Relaxed surfaces of FeSb3P6O24 (R3)

Miller indices refer to the conventional cell with roughly a = 8.6 Å, c = 22.1 Å. A slab's termination, or an adsorbate's site, needn't be the most stable one. Unless it was free, the lattice is the bulk crystal's, which may come from another functional.

A (01-12) slab (2 Fe, 48 O, 12 P and 6 Sb atoms, net moment 9.9 μB), relaxed in r2SCAN+U with the first 27 atoms held:
68
Lattice="8.322 0 0 0 8.8448 0 0 0 26.4984" pbc="T T F"
O 6.676 3.052 11.033
O 7.712 5.789 10.988
O 5.408 0.98 11.216
O 5.639 7.043 11.346
Sb 4.161 8.336 11.438
Sb 0 4.009 11.5
O 2.675 0.756 11.563
O 2.881 6.857 11.634
P 1.167 0.858 11.916
P 2.957 5.335 11.945
O 0.934 2.382 12.068
O 1.515 4.938 12.303
O 3.919 4.99 13.031
O 7.417 4.364 13.191
O 0.99 0.207 13.307
O 4.4 8.427 13.376
O 6.769 8.522 14.126
O 7.554 2.186 14.339
P 7.144 3.661 14.532
P 5.362 8.017 14.523
O 5.414 6.553 14.804
O 5.71 3.76 14.933
Sb 0 0.508 14.957
Fe 4.161 4.998 15.001
O 2.66 6.319 15.165
O 2.853 3.532 15.284
O 8.124 4.333 15.535
O 3.335 8.348 7.077
O 0.248 3.405 7.334
O 2.661 3.528 8.061
O 3.45 6.102 8.195
P 3.045 7.668 8.339
P 1.148 3.061 8.432
O 1.272 1.58 8.826
O 1.587 7.66 8.829
Sb 4.051 4.467 8.985
Fe 0.137 0.047 9.095
O 6.893 1.314 9.154
O 7.059 7.451 9.23
O 4.839 2.692 9.372
O 5.783 5.291 9.469
O 3.977 8.213 9.507
O 0.841 3.897 9.757
P 5.994 1.971 10.142
P 6.545 6.447 10.206
O 3.344 4.49 10.733
O 0.227 0.14 11.011
O 4.852 0.1 15.649
O 1.586 1.417 15.662
O 0.6 7.635 15.667
P 2.363 2.564 16.334
P 1.842 6.929 16.267
O 7.33 0.785 16.634
O 4.479 5.24 16.978
O 3.47 1.854 17.191
O 2.59 7.983 17.161
O 1.291 5.911 17.32
O 1.476 3.226 17.448
Sb 8.26 4.475 17.411
Sb 4.304 0.073 17.456
O 6.891 5.79 17.689
O 7.062 3.006 17.848
P 7.174 1.416 18.06
P 5.299 5.744 18.145
O 5.113 7.363 18.245
O 5.652 1.098 18.411
O 8.146 1.011 19.061
O 5.143 5.139 19.46

A (10-14) slab (3 Fe, 72 O, 18 P and 9 Sb atoms, net moment 16.4 μB), relaxed in r2SCAN+U with the first 52 atoms held:
102
Lattice="8.322 0 0 0 12.1444 0 0 0 29.7037" pbc="T T F"
P 2.983 0.21 11.355
P 5.362 6.267 11.421
O 7.014 0.948 11.547
O 2.515 8.817 11.671
O 0.563 7.27 11.933
O 5.639 3.02 12.126
O 2.881 3.291 12.335
O 5.095 9.792 12.424
P 6.543 1.859 12.63
P 1.793 7.867 12.658
O 3.393 12.038 12.809
O 5.414 6.425 12.904
O 2.66 6.765 13.166
O 7.712 2.558 13.346
O 5.784 1.066 13.715
O 1.247 8.825 13.75
P 2.957 3.474 13.878
P 5.328 9.513 13.93
O 6.836 9.153 14.003
O 1.515 3.798 14.304
O 3.919 4.528 14.313
Sb 4.161 0.37 14.533
O 3.306 2.118 14.528
Fe 4.161 6.491 14.469
O 4.409 8.482 14.493
O 5.151 10.845 14.696
O 7.417 4.635 14.95
O 0.712 1.095 15.088
Sb 0 2.92 15.163
O 8.124 6.968 15.177
Sb 0 8.923 15.252
O 0.239 10.862 15.323
O 2.608 11.617 15.292
O 5.71 6.32 15.698
P 7.144 5.912 15.762
P 1.201 11.97 15.828
O 2.853 6.651 15.954
O 6.676 2.375 16.078
O 4.724 0.829 16.34
O 1.478 8.723 16.533
O 7.042 8.994 16.742
O 0.934 3.35 16.831
P 2.382 7.562 17.037
P 5.954 1.425 17.065
O 7.554 5.597 17.216
O 1.253 12.128 17.311
O 6.821 0.324 17.573
O 3.551 8.261 17.752
O 1.623 6.769 18.122
O 5.408 2.384 18.157
P 1.167 3.071 18.337
P 7.119 9.177 18.285
O 1.734 7.959 7.293
O 7.201 9.679 7.742
O 3.689 6.681 7.838
P 2.676 7.629 8.42
O 0.268 4.929 8.832
O 3.31 8.926 9.028
P 7.201 9.699 9.225
O 2.384 3.53 9.586
O 0.123 2.509 9.723
O 1.943 6.958 9.653
O 8.033 10.943 9.748
P 0.88 3.843 9.823
O 7.73 8.327 9.807
O 5.786 9.993 9.854
Fe 8.303 0.6 10.238
Sb 0.161 6.462 10.226
O 3.298 11.085 10.54
O 3.88 1.282 10.736
O 4.958 7.561 10.692
Sb 4.176 9.334 10.725
Sb 4.055 3.305 10.775
O 6.699 5.835 10.763
O 4.281 5.261 10.969
O 0.741 4.691 11.125
O 1.518 0.555 11.301
O 2.665 2.778 18.46
O 3.222 10.662 18.555
O 8.065 10.274 18.711
Fe 0.151 0.004 18.804
O 5.714 9.586 18.773
O 0.3 1.964 18.896
O 7.526 7.874 18.944
Sb 8.321 6.103 18.972
O 0.824 4.347 19.133
O 4.281 5.044 19.248
Sb 3.959 9.022 19.469
Sb 4.217 2.717 19.702
O 3.969 0.647 19.792
O 6.664 5.535 19.844
P 3.095 11.542 19.838
O 4.941 7.407 20.075
O 2.251 8.376 20.129
O 1.635 11.891 20.102
P 5.17 5.867 20.185
O 0.786 6.476 20.704
O 3.792 10.501 20.84
P 1.5 7.726 21.342
O 4.881 5.359 21.582
O 0.528 8.687 21.971
O 2.413 7.299 22.461

A (0001) slab (2 Fe, 48 O, 12 P and 6 Sb atoms, net moment 9.9 μB), relaxed in r2SCAN+U with the first 26 atoms held:
68
Lattice="8.322 0 0 -4.161 7.2071 0 0 0 28.2646" pbc="T T F"
O 3.256 1.175 12.183
O 5.676 2.232 12.183
O 3.551 3.8 12.183
P -1.204 2.749 12.322
P 2.382 4.79 12.322
P -1.178 6.875 12.322
O -0.242 1.65 12.622
O 2.853 6.173 12.622
O -2.612 6.592 12.622
O -1.28 3.837 13.43
O 1.478 4.18 13.43
O -0.198 6.397 13.43
Fe 0 0 13.699
Sb 0 4.805 14.566
O 6.821 0.58 14.897
O 1.253 1.01 14.897
O 4.409 5.617 14.897
O 0.239 3.227 15.695
O -1.486 5.387 15.695
O 1.247 5.8 15.695
P 5.954 0.019 15.973
P 1.201 2.041 15.973
P 5.328 5.146 15.973
O 4.724 0.934 16.182
O 2.608 2.649 16.182
O 5.151 3.624 16.182
Sb 0 0 7.136
O 4.317 0.784 7.47
O 2.681 3.077 7.47
O 5.485 3.346 7.47
O 6.791 0.574 8.212
O 1.263 1.038 8.212
O 4.429 5.594 8.212
P 5.276 0.363 8.526
P 1.837 2.457 8.526
P 5.37 4.388 8.526
O 0.566 3.333 8.757
O -1.558 5.051 8.757
O 0.992 6.031 8.757
O 5.109 1.054 9.906
O 2.52 2.256 9.906
O 4.855 3.897 9.906
Sb 0 4.805 9.903
Sb 4.161 2.402 10.961
O -0.856 3.425 10.979
O 1.623 4.753 10.979
O -0.767 6.236 10.979
O 0.731 1.49 17.343
O -3.236 5.829 17.343
O 2.505 7.095 17.343
Sb 4.161 2.402 17.353
Sb 0 0 18.388
O 3.436 0.924 18.415
O 5.804 2.514 18.415
O 3.243 3.769 18.415
O -0.628 1.406 19.58
O 3.257 5.96 19.58
O -2.629 7.048 19.58
P 2.906 0.528 19.824
P 6.412 2.252 19.824
P 3.166 4.426 19.824
O -1.353 3.624 20.292
O 1.699 4.224 20.292
O -0.346 6.567 20.292
Fe 0 4.805 20.421
O 2.768 1.643 20.798
O 5.515 1.576 20.798
O 4.2 3.988 20.798
